Relaxed surfaces of CuScSnS3 (Cmc21)

Miller indices refer to the conventional cell with roughly a = 3.8 Å, b = 13.1 Å, c = 9.9 Å. A slab's termination, or an adsorbate's site, needn't be the most stable one. Unless it was free, the lattice is the bulk crystal's, which may come from another functional.

A (001) slab (4 Cu, 12 S, 4 Sc and 4 Sn atoms), relaxed in r2SCAN with the first 12 atoms held:
24
Lattice="3.8028 0 0 1.9014 6.531 0 0 0 32.6315" pbc="T T F"
S 1.901 4.922 12.378
Sc 1.901 0.052 12.88
S 3.803 1.843 13.417
Sn 1.901 3.543 14.625
Cu 3.803 0.532 15.27
S 3.803 5.697 15.325
S 3.803 1.609 17.306
Sc 3.803 6.479 17.808
S 1.901 4.688 18.345
Sn 3.803 2.988 19.553
Cu 1.901 5.999 20.198
S 1.901 0.834 20.253
S 3.803 1.505 7.294
Sc 3.803 6.528 8.065
S 1.901 4.734 8.345
Sn 3.803 2.892 9.454
Cu 1.901 5.906 10.316
S 1.901 0.821 10.364
S 1.901 4.846 22.184
Sc 3.803 6.528 22.773
S 3.803 1.761 23.296
Sn 1.901 3.59 24.463
Cu 3.803 0.196 24.887
S 3.803 5.622 25.257

A (130) slab (8 Cu, 24 S, 8 Sc and 8 Sn atoms), relaxed in r2SCAN with the first 22 atoms held:
48
Lattice="8.6714 0 0 0 9.8563 0 0 0 25.6573" pbc="T T F"
S 4.291 0.058 10.848
Sn 1.418 9.214 10.863
S 7.382 2.039 11.023
S 7.558 8.006 11.177
Sc 4.88 2.54 11.363
Sc 4.958 7.469 11.431
S 2.28 3.078 11.616
S 2.456 6.967 11.77
Sn 8.42 4.286 11.93
S 5.547 4.986 11.945
Cu 3.268 4.931 12.479
Cu 4.069 0.003 13.178
S 1.789 0.058 13.712
Sn 7.588 9.214 13.727
S 4.88 2.039 13.887
S 5.056 8.006 14.041
Sc 2.379 2.54 14.227
Sc 2.456 7.469 14.295
S 8.45 3.078 14.48
S 8.626 6.967 14.634
Sn 5.919 4.286 14.794
S 3.046 4.986 14.809
S 0.997 2.216 7.746
S 6.845 0.015 7.941
Cu 0.477 0.129 8.111
Sn 4.056 9.267 8.195
S 1.402 8.025 8.448
Sc 7.328 2.541 8.614
S 4.777 2.993 8.809
Sc 7.588 7.491 8.781
Sn 2.257 4.063 8.948
S 5.043 6.976 8.879
S 8.001 4.974 9.052
Cu 5.735 4.894 9.611
Cu 6.61 0.014 10.249
Cu 0.727 4.942 15.408
Cu 1.602 9.822 16.046
S 8.006 0.046 16.605
Sn 5.079 8.991 16.709
S 2.294 2.048 16.778
S 2.56 7.921 16.848
Sc 8.42 2.563 16.877
Sc 0.009 7.469 17.043
S 5.934 3.097 17.21
Sn 3.28 4.339 17.462
Cu 6.859 5.057 17.547
S 0.491 4.943 17.717
S 6.339 7.145 17.911

A (010) slab (4 Cu, 12 S, 4 Sc and 4 Sn atoms), relaxed in r2SCAN with the first 8 atoms held:
24
Lattice="3.8028 0 0 0 9.8563 0 0 0 27.4067" pbc="T T F"
S 1.901 4.87 11.272
S 0 7.817 12.047
S 0 1.85 12.281
Sn 0 5.571 13.426
Sn 1.901 0.642 13.981
S 1.901 6.778 15.126
S 1.901 2.889 15.36
S 0 9.798 16.135
Sn 0 0.392 7.876
S 0 6.863 8.645
S 0 2.852 8.802
S 1.901 9.819 9.631
Cu 0 4.928 9.82
Sc 1.901 7.199 10.246
Sc 1.901 2.493 10.493
Cu 0 9.821 11.165
Cu 1.901 4.893 16.242
Sc 0 7.421 16.914
Sc 0 2.271 17.161
Cu 1.901 0 17.587
S 0 4.891 17.776
S 1.901 7.781 18.605
S 1.901 1.935 18.761
Sn 1.901 5.321 19.531

A (110) slab (6 Cu, 18 S, 6 Sc and 6 Sn atoms), relaxed in r2SCAN with the first 14 atoms held:
36
Lattice="6.8022 0 0 0 9.8563 0 0 0 25.5564" pbc="T T F"
Cu 5.229 4.931 10.804
Cu 6.25 0.003 11.101
S 0.482 2.039 11.402
S 0.707 8.006 11.468
Sn 1.806 4.286 11.788
S 4.407 0.058 12.545
Sc 5.158 2.54 12.764
Sc 5.257 7.469 12.793
S 6.009 4.986 13.011
Sn 1.807 9.214 13.769
S 2.907 3.078 14.089
S 3.131 6.967 14.154
Cu 4.166 4.931 14.455
Cu 5.187 0.003 14.752
S 1.091 2.178 7.375
Cu 0.799 0.072 7.91
S 1.713 7.926 7.863
Sn 2.479 4.164 8.077
S 5.487 0.007 8.863
Sc 6.246 2.452 9.211
S 0.275 4.938 9.286
Sc 6.506 7.532 9.289
Sn 2.926 9.159 9.788
S 3.932 3.127 10.252
S 4.26 6.964 10.492
S 6.155 2.036 15.064
S 6.483 8.055 15.304
Sn 0.687 4.231 15.768
S 3.338 0.01 16.27
Sc 3.91 2.604 16.267
Sc 4.17 7.38 16.346
S 4.929 4.935 16.694
Sn 1.134 9.092 17.48
Cu 2.815 5 17.647
S 1.9 2.998 17.693
S 2.523 7.106 18.182

A (010) slab (8 Cu, 24 S, 8 Sc and 8 Sn atoms), relaxed in r2SCAN:
48
Lattice="7.6056 0 0 0 9.8563 0 0 0 28.5175" pbc="T T F"
Sn 0.186 5.175 8.181
Sn 5.797 0.412 8.464
S 5.855 6.807 9.18
S 1.851 6.853 9.211
S 1.799 2.931 9.332
S 5.726 2.905 9.309
S 3.811 9.795 10.097
S 0.031 9.826 10.227
Cu 1.926 4.909 10.383
Cu 5.781 4.92 10.445
Sc 3.729 2.454 10.925
Sc 3.856 7.285 10.885
Sc 0.016 2.426 11.047
Sc 0.014 7.348 11.005
Cu 5.677 0.01 11.516
Cu 1.968 0.029 11.559
S 3.831 4.881 11.743
S 0.005 4.896 11.931
S 5.68 7.835 12.649
S 1.989 7.863 12.6
S 1.936 1.932 12.753
S 5.663 1.867 12.834
Sn 5.791 5.573 13.954
Sn 1.965 5.668 14.065
Sn 3.739 0.74 14.452
Sn 7.519 0.645 14.564
S 0.042 6.795 15.684
S 3.768 6.86 15.764
S 0.024 2.906 15.868
S 3.715 2.935 15.918
S 5.699 9.824 16.587
S 1.873 9.81 16.775
Cu 0.028 4.938 17.001
Cu 3.736 4.957 16.959
Sc 5.69 2.419 17.512
Sc 5.688 7.354 17.47
Sc 1.848 2.357 17.633
Sc 1.975 7.383 17.592
Cu 3.779 9.838 18.135
Cu 7.529 9.848 18.072
S 5.673 4.898 18.291
S 1.893 4.867 18.42
S 7.583 7.833 19.208
S 3.905 7.859 19.186
S 3.853 1.925 19.306
S 7.454 1.879 19.338
Sn 7.512 5.34 20.054
Sn 5.519 0.247 20.336
